Relaxed structures: P-3m1 La2O3(0001) on P63/mmc SrIn2P2(0001)

1 cell of La2O3(0001) on 1 of SrIn2P2(0001), with [1-210] along [11-20]; the film is strained by +4.7% and +4.7% in the plane and −6.4% along its normal. The learned potential PET-MAD placed the film on the substrate, for up to three pairs of terminations. DFT then relaxed up to 6 Å on each side of the interface, with the rest of the substrate held and the rest of the film rigid, and the same atoms of each slab alone.

The strained slab of P-3m1 La2O3(0001) alone (6 La and 9 O atoms), relaxed in r2SCAN+rVV10:
15
Lattice="4.1076 0 0 -2.0538 3.5573 0 0 0 28.8" pbc="T T F"
O 0.028 2.352 6.86
La 2.075 1.15 7.345
O -2.031 3.551 8.73
La 0.025 2.35 10.081
O 2.079 1.168 10.656
O 0.026 2.351 12.452
La 2.079 1.166 13.032
O -2.027 3.535 14.41
La 0.026 2.352 15.787
O 2.079 1.166 16.369
O 0.027 2.355 18.136
La 2.082 1.163 18.729
O -2.03 3.547 20.07
La 0.033 2.349 21.493
O 2.084 1.167 21.992
